Relaxed point defects in Ti3Cu2 (I4/mmm)

Each is one defect in a periodic cell, named by the atoms that it adds and removes. Nearby atoms may have rearranged, and its site needn't be the most stable one. Unless it was free, the lattice is the bulk crystal's, which may come from another functional.

One Ti vacancy (Cu24Ti35, net moment 1.9 μB), relaxed in r2SCAN:
59
Lattice="9.2416 3.0805 0 4.6208 -4.6208 7.7642 9.2416 -9.2416 0" pbc="T T T"
Ti 9.128 -6.26 0.019
Ti 15.473 -6.102 0.025
Ti 6.157 -3.174 0.025
Ti 12.421 -3.09 0.027
Ti 2.948 -0.076 0.017
Ti 6.28 0.181 0.035
Ti 9.248 0.153 0.018
Ti 12.257 0.059 0.057
Ti 15.515 -3.211 0.155
Ti 10.773 -4.652 1.722
Ti 10.769 -1.557 1.703
Ti 4.63 -1.525 1.742
Ti 7.709 -1.532 1.714
Ti 10.738 -7.75 1.831
Ti 13.862 -7.684 1.773
Ti 16.995 -7.63 1.916
Ti 7.675 -4.676 1.884
Ti 4.642 -4.622 1.867
Ti 13.892 -4.622 1.889
Ti 10.753 1.56 1.851
Ti 17.035 -4.741 1.991
Cu 12.293 -9.254 3.231
Cu 9.225 -3.1 3.22
Cu 12.287 -3.085 3.219
Cu 9.261 0.018 3.228
Cu 12.283 0.028 3.231
Cu 15.423 -9.217 3.255
Cu 12.304 -6.189 3.277
Cu 9.243 -6.136 3.318
Cu 15.485 -3.189 3.338
Cu 6.216 -3.01 3.256
Cu 15.324 -6.196 3.367
Cu 9.544 -9.531 3.676
Cu 13.89 -10.759 4.497
Cu 4.686 -4.613 4.487
Cu 10.739 -1.562 4.457
Cu 13.791 -7.78 4.616
Cu 16.896 -7.667 4.632
Cu 10.741 -7.644 4.608
Cu 7.707 -4.585 4.59
Cu 10.78 -4.614 4.562
Cu 13.804 -4.648 4.585
Cu 7.754 -1.473 4.569
Cu 17.083 -4.791 4.669
Ti 12.101 -9.432 5.834
Ti 18.651 -9.054 5.843
Ti 21.554 -9.249 5.871
Ti 15.41 -3.109 5.946
Ti 12.322 -3.035 5.914
Ti 6.17 -3.057 6.008
Ti 9.258 -3.034 6.028
Ti 15.386 -9.264 6.075
Ti 12.308 -6.169 6.102
Ti 15.36 -6.176 6.078
Ti 9.231 -6.127 6.061
Cu 18.513 -6.196 6.211
Ti 23.046 -10.765 7.725
Ti 17.104 -10.639 7.746
Ti 13.664 -7.916 7.741

One Cu vacancy (Cu23Ti36), relaxed in r2SCAN:
59
Lattice="9.2416 3.0805 0 4.6208 -4.6208 7.7642 9.2416 -9.2416 0" pbc="T T T"
Ti 12.155 -6.298 0.024
Ti 6.196 -6.178 0.022
Ti 9.217 -6.242 0.002
Ti 15.543 -6.135 0.006
Ti 6.125 -3.182 0.01
Ti 9.242 -3.081 0.001
Ti 12.358 -2.979 0.01
Ti 2.94 -0.026 0.006
Ti 12.287 0.017 0.022
Ti 6.328 0.137 0.024
Ti 9.266 0.081 0.002
Ti 13.862 -7.701 1.714
Ti 13.857 -4.639 1.731
Ti 4.626 -1.522 1.731
Ti 4.621 -4.621 1.806
Ti 7.706 -4.633 1.795
Ti 10.772 -4.636 1.757
Ti 7.711 -1.525 1.757
Ti 10.777 -1.528 1.795
Ti 10.69 -7.786 1.892
Ti 7.757 -7.742 1.861
Ti 17.035 -7.616 1.892
Ti 10.726 1.581 1.861
Cu 12.352 -9.24 3.249
Cu 15.424 -9.206 3.22
Cu 12.301 -6.196 3.22
Cu 15.373 -6.162 3.249
Cu 6.172 -3.063 3.197
Cu 9.242 -3.081 3.24
Cu 12.312 -3.098 3.197
Cu 15.402 -3.12 3.226
Cu 3.081 -3.042 3.226
Cu 9.256 -6.127 3.287
Cu 9.228 -0.034 3.287
Cu 13.904 -10.75 4.487
Cu 7.776 -7.749 4.502
Cu 10.749 -7.725 4.549
Cu 13.862 -7.701 4.531
Cu 16.976 -7.678 4.549
Cu 19.949 -7.654 4.502
Cu 13.821 -4.652 4.487
Cu 4.621 -4.621 4.469
Cu 7.716 -4.608 4.529
Cu 10.786 -4.607 4.544
Cu 7.698 -1.554 4.544
Cu 10.768 -1.553 4.529
Ti 12.311 -12.292 5.9
Ti 6.135 -3.098 5.901
Ti 12.348 -3.063 5.901
Ti 15.414 -3.11 5.9
Ti 12.319 -9.252 5.97
Ti 9.242 -9.242 5.976
Ti 15.408 -9.239 6.014
Ti 18.48 -9.247 6.037
Ti 9.245 -6.156 6.037
Ti 12.317 -6.164 6.014
Ti 15.406 -6.15 5.97
Ti 9.242 -3.081 6.067
Ti 4.621 -4.621 7.691

One interstitial O atom (Cu20OTi30, net moment 0.2 μB), relaxed in r2SCAN with the lattice free:
51
Lattice="1.534 4.7376 -7.602 1.534 4.7378 7.6019 9.2503 -3.1737 0" pbc="T T T"
Ti 6.167 3.161 -5.845
Ti 9.236 3.242 -5.81
Cu 7.773 1.548 -4.489
Cu 4.553 1.593 -4.489
Cu 10.771 1.588 -4.495
Cu 4.593 4.678 -4.441
Cu 7.678 4.767 -4.36
Cu 9.286 -0.023 -3.254
Cu 3.039 3.164 -3.254
Cu 6.182 3.112 -3.197
Cu 9.267 3.201 -3.117
Cu 3.089 6.291 -3.063
Ti 10.751 1.53 -1.805
Ti 1.575 1.612 -1.805
Ti 4.619 1.564 -1.808
Ti 7.707 1.577 -1.808
Ti 4.624 4.637 -1.747
Ti 7.693 4.718 -1.712
Ti 10.828 4.733 -1.511
Ti 4.565 7.883 -1.511
Ti 9.298 -2.757 0.022
Ti 3.211 0.091 0.022
Ti 6.207 0.086 0.022
Ti 9.291 0.081 0.022
Ti 3.035 3.06 0.022
Ti 6.119 3.055 0.022
Ti 9.115 3.05 0.022
Ti 3.027 5.898 0.022
Ti 6.266 6.247 0.022
Ti 9.127 6.369 0.022
O 3.072 7.895 0.022
Ti 10.828 4.733 1.555
Ti 4.565 7.883 1.555
Ti 10.751 1.53 1.849
Ti 1.575 1.612 1.849
Ti 4.624 4.637 1.792
Ti 7.693 4.718 1.757
Ti 4.619 1.564 1.853
Ti 7.707 1.577 1.853
Cu 3.089 6.291 3.107
Cu 6.182 3.112 3.242
Cu 9.267 3.201 3.161
Cu 9.286 -0.022 3.299
Cu 3.039 3.164 3.299
Cu 7.678 4.767 4.404
Cu 7.773 1.548 4.534
Cu 4.553 1.593 4.534
Cu 10.771 1.588 4.539
Cu 4.593 4.678 4.485
Ti 6.167 3.161 5.89
Ti 9.236 3.242 5.855

One interstitial F atom (Cu26FTi39), relaxed in r2SCAN with the lattice free:
66
Lattice="-7.7965 -1.5416 7.6995 -1.5611 7.7174 -7.6995 18.7152 -12.3516 -15.3989" pbc="T T T"
Cu 14.073 -4.634 -19.868
Cu 12.442 -3.105 -18.653
Cu 15.636 -6.19 -18.582
Ti 10.881 -1.568 -17.235
Ti 15.646 -9.312 -15.41
Ti 9.396 -6.13 -15.41
Ti 12.43 -6.145 -15.41
Ti 9.323 -3.151 -15.41
Ti 14.095 -10.796 -13.632
Ti 10.917 -7.674 -13.592
Ti 14.038 -7.728 -13.623
Ti 7.835 -4.644 -13.556
Ti 10.884 -4.637 -13.556
Ti 7.801 -1.606 -13.592
Cu 12.44 -9.267 -12.239
Cu 6.252 -3.112 -12.163
Cu 6.278 -0.014 -12.239
Cu 9.356 -6.151 -12.09
Cu 9.363 -3.13 -12.09
Cu 10.924 -10.847 -11.031
Cu 4.68 -1.553 -10.956
Cu 4.715 1.541 -10.953
Cu 10.884 -7.704 -10.883
Cu 7.803 -4.632 -10.805
Ti 12.445 -12.355 -9.566
Ti 9.363 -9.324 -9.53
Ti 6.184 -6.203 -9.49
Ti 6.177 -3.067 -9.491
Ti 3.184 -0.039 -9.491
Ti 9.355 -6.225 -9.348
Ti 7.794 -7.882 -7.711
Ti 4.528 -4.638 -7.711
Ti 7.336 -4.625 -7.711
Ti 1.57 -1.706 -7.711
Ti 4.68 -1.553 -7.711
F 0.002 1.535 -7.711
Ti 2.024 1.52 -7.711
Ti -0.003 -0.049 -6.074
Ti 0.006 3.119 -6.074
Ti 6.184 -6.203 -5.932
Ti 3.084 -3.109 -5.886
Ti 3.184 -0.038 -5.931
Ti -3.081 6.18 -5.886
Cu -1.555 1.543 -4.617
Cu 4.67 -7.711 -4.464
Cu 4.645 -4.647 -4.469
Cu 1.526 -1.528 -4.539
Cu -1.523 4.599 -4.539
Cu -0.002 0.025 -3.332
Cu -3.106 3.064 -3.259
Cu 0.038 -3.118 -3.183
Cu 3.083 -3.091 -3.183
Cu 3.119 -6.19 -3.106
Ti -1.523 1.532 -1.866
Ti -1.52 -1.538 -1.836
Ti 1.559 -1.499 -1.83
Ti -4.62 1.556 -1.79
Ti -4.677 4.623 -1.799
Ti 1.567 -4.598 -1.648
Ti -0.006 -2.94 -0.012
Ti -2.963 -0.009 -0.012
Ti -6.229 3.236 -0.012
Ti -1.62 -4.608 1.769
Cu -6.238 -0.014 3.082
Cu -3.116 -3.094 3.233
Cu -4.688 -1.535 4.44

One interstitial Cl atom (ClCu26Ti39, net moment 0.8 μB), relaxed in r2SCAN with the lattice free:
66
Lattice="-7.7252 -1.5451 7.8688 -1.545 7.7253 -7.8688 -12.3604 -18.5406 15.7376" pbc="T T T"
Ti -3.091 6.172 -5.667
Cu -1.505 4.599 -4.513
Cu -3.078 3.092 -3.267
Ti -4.647 1.545 -1.856
Ti -6.167 0.033 -0.003
Ti -3.225 0.111 -0.003
Ti -6.195 3.04 -0.003
Ti -7.718 -1.531 1.761
Ti -7.715 1.528 1.849
Ti -4.661 -1.555 1.866
Cu -9.271 -3.099 3.131
Cu -6.192 -3.085 3.26
Cu -9.284 -0.019 3.26
Cu -6.154 -0.008 3.28
Cu -3.119 -3.14 3.355
Cu -10.844 -4.685 4.507
Cu -7.685 -4.672 4.507
Cu -10.857 -1.526 4.507
Cu -7.698 -1.513 4.507
Cu -4.663 -4.644 4.582
Cu -4.625 -1.567 4.602
Ti -9.271 -3.099 5.661
Ti -12.37 -6.2 6.013
Ti -9.27 -6.214 5.996
Ti -6.17 -6.197 6.013
Ti -12.386 -3.1 5.996
Ti -6.156 -3.097 5.996
Ti -9.272 0.017 5.996
Ti -13.787 -10.689 7.865
Ti -13.864 -7.748 7.865
Ti -10.858 -7.719 7.865
Ti -7.713 -7.661 7.865
Ti -10.935 -4.778 7.865
Ti -7.591 -4.763 7.865
Ti -13.833 -4.657 7.865
Cl -9.271 -3.099 7.865
Ti -9.294 -9.271 9.63
Ti -15.428 -6.196 9.63
Ti -12.336 -12.368 9.735
Ti -15.452 -9.254 9.735
Ti -12.353 -9.268 9.718
Ti -12.37 -6.2 9.718
Ti -9.27 -6.214 9.735
Cu -10.805 -10.837 11.129
Cu -13.906 -7.761 11.149
Cu -16.983 -7.723 11.129
Cu -10.816 -7.707 11.149
Cu -17.037 -10.796 11.224
Cu -13.878 -10.783 11.224
Cu -12.372 -12.356 12.471
Cu -18.542 -9.252 12.451
Cu -15.464 -9.29 12.471
Cu -12.334 -9.278 12.451
Cu -15.451 -12.369 12.6
Ti -17.004 -13.937 13.97
Ti -13.883 -13.922 13.97
Ti -17.019 -10.816 13.97
Ti -13.898 -10.801 13.97
Ti -15.464 -15.532 15.734
Ti -18.614 -12.356 15.734
Ti -15.451 -12.369 15.734
Ti -17.004 -13.937 17.499
Ti -17.007 -16.996 17.586
Cu -18.568 -15.459 19.018
Cu -20.086 -17.031 20.32
Ti -18.533 -18.538 21.751

One interstitial C atom (CCu26Ti39), relaxed in r2SCAN with the lattice free:
66
Lattice="-7.7241 -1.5448 7.7822 -1.5448 7.7241 -7.7822 -12.3586 -18.538 15.5645" pbc="T T T"
Cu -1.572 4.636 -4.588
Cu -3.118 3.096 -3.249
Ti -4.658 1.546 -1.783
Ti -1.562 1.572 -1.739
Ti -3.223 -0.065 -0.012
Ti -6.21 -0.031 -0.012
Ti -6.247 2.974 -0.012
Ti -1.572 -1.548 1.716
Ti -4.658 1.546 1.76
Ti -4.638 -1.544 1.882
Ti -7.724 1.555 1.882
Ti -7.731 -1.538 1.987
Cu -3.095 -3.105 3.226
Cu -9.307 -3.096 3.315
Cu -6.173 -3.114 3.315
Cu -9.288 0.038 3.315
Cu -6.155 0.019 3.315
Cu -10.82 -4.65 4.533
Cu -4.619 -4.627 4.533
Cu -7.752 -4.633 4.564
Cu -4.636 -1.559 4.564
Cu -10.826 -1.517 4.564
Cu -7.731 -1.538 4.64
Ti -6.18 -6.169 5.877
Ti -12.362 -3.089 5.877
Ti -12.371 -6.156 5.999
Ti -9.27 -6.189 5.999
Ti -9.296 -3.093 6.043
Ti -6.176 -3.103 6.043
Ti -10.698 -7.779 7.771
Ti -7.693 -7.741 7.771
Ti -13.982 -7.591 7.771
Ti -7.659 -4.754 7.771
Ti -13.948 -4.604 7.771
Ti -10.943 -4.566 7.771
Ti -7.731 -1.538 7.771
Ti -12.345 -9.252 9.498
Ti -15.465 -9.242 9.498
Ti -12.371 -6.156 9.542
Ti -9.27 -6.189 9.542
Ti -9.279 -9.256 9.664
Ti -15.461 -6.176 9.664
Cu -13.91 -10.807 10.901
Cu -17.005 -10.786 10.977
Cu -10.815 -10.828 10.977
Cu -17.022 -7.718 11.008
Cu -13.889 -7.712 10.977
Cu -10.821 -7.695 11.008
Cu -15.486 -12.365 12.226
Cu -12.353 -12.383 12.226
Cu -15.468 -9.231 12.226
Cu -12.334 -9.249 12.226
Cu -18.545 -9.24 12.315
Ti -13.91 -10.807 13.554
Ti -13.917 -13.9 13.659
Ti -17.003 -10.801 13.659
Ti -16.983 -13.891 13.782
Ti -20.069 -10.797 13.825
Ti -15.393 -15.319 15.553
Ti -18.418 -12.28 15.553
Ti -15.431 -12.314 15.553
C -13.91 -10.807 15.553
Ti -20.079 -13.917 17.28
Ti -16.983 -13.891 17.324
Cu -18.522 -15.441 18.79
Cu -20.068 -16.981 20.129

One interstitial H atom (Cu26HTi39), relaxed in r2SCAN with the lattice free:
66
Lattice="7.7072 1.5421 -7.7717 1.5413 -7.7095 7.7717 -12.332 -18.5032 15.5435" pbc="T T T"
Cu 7.707 -1.554 -4.552
Cu 6.169 -3.083 -3.261
Ti 4.626 -4.626 -1.796
Ti 7.702 -4.603 -1.796
Ti 4.648 -1.548 -1.816
Ti 3.07 -6.19 0.003
Ti 6.1 -6.162 0.007
Ti 3.151 -3.089 0.007
H 0.001 -1.542 0.82
Ti 1.541 -7.72 1.837
Ti 4.597 -7.707 1.827
Ti 7.668 -7.707 1.781
Ti 1.551 -4.649 1.799
Cu 6.166 -9.249 3.236
Cu 3.072 -9.255 3.292
Cu 0.013 -9.248 3.292
Cu 0.004 -6.177 3.255
Cu 3.078 -6.167 3.269
Cu -1.54 -10.784 4.547
Cu 4.628 -10.788 4.541
Cu -1.543 -7.715 4.541
Cu 4.625 -7.719 4.547
Cu 1.54 -10.796 4.579
Cu 1.545 -7.707 4.579
Ti -0.009 -12.356 5.988
Ti 3.091 -12.358 5.976
Ti -3.09 -12.32 5.971
Ti 3.105 -9.255 6.025
Ti -3.104 -9.246 5.956
Ti -0.02 -9.248 6.025
Ti -4.627 -16.808 7.756
Ti -1.54 -13.877 7.773
Ti 1.551 -13.924 7.771
Ti -4.632 -13.831 7.771
Ti 1.546 -10.946 7.756
Ti -4.645 -10.774 7.776
Ti -1.621 -10.781 7.779
Ti -6.173 -15.396 9.571
Ti -3.072 -15.397 9.559
Ti 0.008 -15.434 9.584
Ti -0.009 -12.358 9.559
Ti -6.163 -12.325 9.609
Ti -3.089 -12.321 9.584
Cu -7.713 -16.964 11.016
Cu -1.54 -16.963 11.008
Cu -4.622 -16.949 10.991
Cu -7.7 -13.878 11.04
Cu -4.626 -13.869 11.026
Cu -1.54 -13.877 11.021
Cu -6.157 -18.504 12.266
Cu -3.09 -18.502 12.266
Cu -9.248 -15.419 12.304
Cu -6.166 -15.429 12.296
Cu -3.084 -15.42 12.282
Ti -4.621 -20.037 13.717
Ti -7.699 -16.977 13.743
Ti -4.626 -16.97 13.717
Ti -10.779 -16.941 13.76
Ti -6.151 -21.565 15.547
Ti -6.143 -18.523 15.548
Ti -9.167 -18.516 15.551
Ti -10.749 -20.048 17.325
Ti -7.706 -23.129 17.352
Ti -7.677 -20.048 17.37
Cu -9.241 -21.585 18.788
Cu -10.789 -23.119 20.068

One interstitial He atom (Cu26HeTi39, net moment 0.4 μB), relaxed in r2SCAN with the lattice free:
66
Lattice="-7.7211 -1.5408 7.7781 1.5464 -7.7158 -7.7782 -12.3492 -18.5133 15.5563" pbc="T T T"
Ti 0.018 -9.259 -5.958
Ti -1.563 -7.708 -1.794
Ti -1.525 -4.623 -1.806
Ti -3.14 -9.269 0
Ti -3.086 -6.173 -0.006
Ti -4.646 -10.802 1.82
Ti -4.652 -7.717 1.786
Ti -4.595 -4.639 1.795
Cu -6.164 -15.441 3.224
Cu -6.183 -6.161 3.224
Cu -6.173 -12.358 3.261
Cu -6.175 -9.244 3.261
Cu -3.052 -3.081 3.255
Cu -7.708 -20.052 4.528
Cu -7.732 -16.986 4.509
Cu -7.729 -13.92 4.513
Cu -7.733 -7.687 4.523
Cu -4.619 -7.683 4.513
Cu -4.617 -4.616 4.509
Cu -4.639 -1.551 4.528
Cu -7.697 -10.795 4.552
Ti -6.172 -9.111 5.932
Ti -6.167 -6.126 5.95
Ti -6.186 -3.083 5.946
Ti -9.238 -21.609 5.985
Ti -9.245 -18.511 5.975
Ti -9.261 -15.429 5.973
Ti -9.277 -12.348 5.976
He -6.175 -10.802 6.855
Ti -10.827 -23.22 7.771
Ti -10.548 -20.058 7.842
Ti -10.8 -16.905 7.776
Ti -7.721 -13.956 7.776
Ti -10.815 -13.87 7.777
Ti -7.974 -10.798 7.842
Ti -7.695 -7.639 7.771
Ti -7.687 -4.611 7.773
Ti -12.352 -21.615 9.532
Ti -12.345 -18.5 9.532
Ti -12.363 -24.701 9.59
Ti -12.334 -15.415 9.59
Ti -9.261 -15.429 9.583
Ti -9.299 -12.349 9.59
Ti -9.299 -9.247 9.574
Ti -9.243 -6.169 9.564
Cu -13.881 -26.235 11.049
Cu -13.895 -23.132 11.011
Cu -13.904 -20.051 10.979
Cu -10.793 -20.064 10.979
Cu -10.802 -16.984 11.012
Cu -10.817 -13.879 11.049
Cu -10.842 -10.806 11.033
Cu -10.808 -7.713 11.012
Cu -15.436 -24.686 12.307
Cu -12.354 -21.582 12.265
Cu -12.343 -18.533 12.265
Cu -12.336 -15.455 12.301
Cu -12.373 -12.347 12.331
Ti -13.884 -20.06 13.724
Ti -13.902 -17.017 13.728
Ti -13.898 -14.032 13.709
Ti -15.382 -21.588 15.557
Ti -15.43 -18.529 15.555
Ti -12.383 -18.532 15.551
Ti -16.944 -20.05 17.369
Ti -18.544 -18.52 21.528

One interstitial N atom (Cu26NTi39), relaxed in r2SCAN with the lattice free:
66
Lattice="-7.7139 -1.5428 7.7797 -1.5428 7.714 -7.7797 -12.3423 -18.5135 15.5595" pbc="T T T"
Cu -1.571 4.628 -4.584
Cu -3.109 3.085 -3.25
Ti -4.654 1.545 -1.788
Ti -1.558 1.569 -1.739
Ti -6.22 -0.046 -0.012
Ti -3.221 -0.047 -0.012
Ti -6.23 2.976 -0.012
Ti -1.569 -1.545 1.716
Ti -4.654 1.545 1.764
Ti -7.721 -1.536 1.947
Ti -4.636 -1.542 1.872
Ti -7.715 1.548 1.872
Cu -3.085 -3.095 3.227
Cu -9.284 -3.081 3.308
Cu -6.175 -3.099 3.308
Cu -9.266 0.027 3.308
Cu -6.157 0.009 3.308
Cu -10.799 -4.638 4.529
Cu -4.618 -4.614 4.529
Cu -7.742 -4.629 4.561
Cu -4.628 -1.558 4.561
Cu -10.813 -1.514 4.561
Cu -7.721 -1.536 4.628
Ti -6.172 -6.166 5.885
Ti -12.35 -3.084 5.885
Ti -9.259 -6.183 5.992
Ti -12.353 -6.145 5.992
Ti -9.283 -3.088 6.041
Ti -6.169 -3.098 6.041
Ti -10.69 -7.76 7.768
Ti -7.668 -7.75 7.768
Ti -13.946 -7.578 7.768
Ti -7.666 -4.75 7.768
Ti -13.944 -4.579 7.768
Ti -10.922 -4.569 7.768
Ti -7.721 -1.536 7.768
Ti -15.444 -9.23 9.496
Ti -12.329 -9.241 9.496
Ti -9.259 -6.183 9.544
Ti -12.353 -6.145 9.544
Ti -9.262 -9.244 9.651
Ti -15.44 -6.163 9.651
Cu -13.892 -10.793 10.908
Cu -16.985 -10.771 10.975
Cu -10.799 -10.814 10.975
Cu -16.994 -7.715 11.007
Cu -13.87 -7.7 10.975
Cu -10.814 -7.691 11.007
Cu -12.346 -12.356 12.228
Cu -15.455 -12.338 12.228
Cu -15.437 -9.229 12.228
Cu -12.328 -9.247 12.228
Cu -18.528 -9.233 12.309
Ti -13.892 -10.793 13.589
Ti -13.897 -13.877 13.664
Ti -16.976 -10.787 13.664
Ti -16.958 -13.874 13.772
Ti -20.043 -10.784 13.82
Ti -15.382 -15.305 15.548
Ti -18.391 -12.281 15.548
Ti -15.392 -12.283 15.548
N -13.892 -10.793 15.548
Ti -20.054 -13.898 17.275
Ti -16.958 -13.874 17.324
Cu -18.504 -15.414 18.786
Cu -20.041 -16.957 20.12

One interstitial P atom (Cu26PTi39, net moment 0.2 μB), relaxed in r2SCAN with the lattice free:
66
Lattice="7.7189 1.5438 -7.8892 6.1752 9.2627 0 18.5255 -12.3503 -15.7784" pbc="T T T"
Ti 24.695 -9.262 -21.83
Cu 23.191 -7.708 -20.39
Cu 26.224 -4.605 -20.39
Cu 23.09 -10.782 -20.31
Cu 21.619 -9.211 -19.072
Cu 24.766 -6.217 -19.143
Cu 24.733 -3.03 -19.143
Ti 23.156 -4.64 -18.041
Ti 20.038 -7.739 -17.657
Ti 26.275 -1.541 -17.657
Ti 23.161 -7.737 -17.623
Ti 23.151 -1.543 -17.623
Ti 18.591 -9.269 -15.782
Ti 21.452 -6.352 -15.782
Ti 18.558 -6.207 -15.782
P 23.156 -4.64 -15.782
Ti 18.523 -3.03 -15.782
Ti 21.444 -2.936 -15.782
Ti 21.589 -0.042 -15.782
Ti 17.004 -7.738 -13.999
Ti 16.991 -4.617 -13.999
Ti 20.058 1.512 -13.999
Ti 20.059 -4.645 -13.94
Ti 16.992 -1.583 -13.907
Ti 20.057 -1.521 -13.907
Cu 15.437 -6.184 -12.652
Cu 15.403 -3.116 -12.501
Cu 18.585 -3.103 -12.491
Cu 18.464 -0.002 -12.491
Cu 18.544 3.044 -12.501
Cu 15.503 -0.042 -12.42
Cu 13.86 -7.794 -11.254
Cu 13.827 -4.606 -11.254
Cu 16.974 -1.613 -11.183
Cu 13.928 -1.533 -11.173
Cu 16.961 1.57 -11.173
Cu 17.042 4.616 -11.183
Cu 13.893 1.535 -11.022
Ti 12.338 -3.065 -9.768
Ti 15.449 6.136 -9.768
Ti 12.34 -6.189 -9.734
Ti 12.339 -0.032 -9.675
Ti 15.46 -0.019 -9.675
Ti 12.326 3.089 -9.675
Ti 15.447 3.102 -9.675
Ti 10.808 -1.619 -7.893
Ti 13.893 1.535 -7.893
Ti 10.772 1.558 -7.893
Ti 7.878 1.704 -7.893
Ti 10.739 4.621 -7.893
Ti 13.916 4.656 -7.893
Ti 14.062 7.55 -7.893
Ti 9.272 -0.004 -6.051
Ti 12.326 3.089 -6.11
Ti 12.354 6.157 -6.051
Ti 9.293 3.09 -6.017
Ti 9.231 6.155 -6.017
Ti 6.174 -0.009 -5.633
Cu 7.711 4.562 -4.602
Cu 10.813 4.684 -4.602
Cu 7.752 1.602 -4.531
Cu 10.772 7.644 -4.531
Cu 6.14 3.059 -3.284
Cu 9.201 6.173 -3.294
Cu 9.282 9.22 -3.284
Ti 7.728 7.715 -1.845

One interstitial S atom (Cu26STi39, net moment 0.5 μB), relaxed in r2SCAN with the lattice free:
66
Lattice="-7.7229 -1.5446 7.8745 -1.5446 7.7229 -7.8745 -12.3567 -18.535 15.749" pbc="T T T"
Ti -3.09 6.17 -5.662
Cu -1.499 4.599 -4.521
Cu -3.07 3.095 -3.273
Ti -4.645 1.548 -1.865
Ti -4.642 4.601 -1.773
Ti -6.174 0.045 -0.003
Ti -3.233 0.117 -0.003
Ti -6.185 3.027 -0.003
Ti -7.716 -1.529 1.766
Ti -4.66 -1.555 1.857
Ti -7.713 1.524 1.858
Cu -9.268 -3.098 3.128
Cu -6.194 -3.077 3.267
Cu -9.289 -0.023 3.267
Cu -6.145 -0.012 3.283
Cu -3.116 -3.144 3.353
Cu -10.839 -4.688 4.515
Cu -7.678 -4.668 4.515
Cu -10.859 -1.527 4.515
Cu -7.698 -1.507 4.515
Cu -4.669 -4.638 4.585
Cu -4.62 -1.573 4.601
Ti -9.268 -3.098 5.655
Ti -12.37 -6.197 6.01
Ti -9.266 -6.213 6.011
Ti -6.169 -6.199 6.01
Ti -12.383 -3.1 6.011
Ti -6.153 -3.096 6.011
Ti -9.27 0.017 6.011
Ti -13.776 -10.678 7.871
Ti -13.849 -7.737 7.871
Ti -10.866 -7.726 7.871
Ti -7.705 -7.665 7.871
Ti -10.939 -4.785 7.871
Ti -7.581 -4.768 7.871
Ti -13.836 -4.661 7.871
S -9.268 -3.098 7.871
Ti -9.293 -9.269 9.641
Ti -15.422 -6.194 9.641
Ti -12.332 -12.363 9.732
Ti -15.449 -9.25 9.732
Ti -12.345 -9.266 9.733
Ti -12.37 -6.197 9.733
Ti -9.266 -6.213 9.732
Cu -10.798 -10.841 11.141
Cu -16.971 -7.717 11.141
Cu -17.037 -10.795 11.228
Cu -13.876 -10.775 11.228
Cu -13.906 -7.766 11.157
Cu -10.809 -7.697 11.157
Cu -12.372 -12.345 12.476
Cu -15.467 -9.291 12.476
Cu -12.323 -9.28 12.46
Cu -18.532 -9.242 12.46
Cu -15.447 -12.365 12.614
Ti -13.878 -13.917 13.976
Ti -17.016 -10.813 13.976
Ti -13.895 -10.796 13.976
Ti -15.466 -15.52 15.746
Ti -15.447 -12.365 15.746
Ti -18.602 -12.346 15.746
Ti -16.998 -13.934 17.515
Ti -17.001 -16.987 17.607
Cu -18.57 -15.451 19.032
Cu -20.084 -17.033 20.334
Ti -18.523 -18.533 21.759
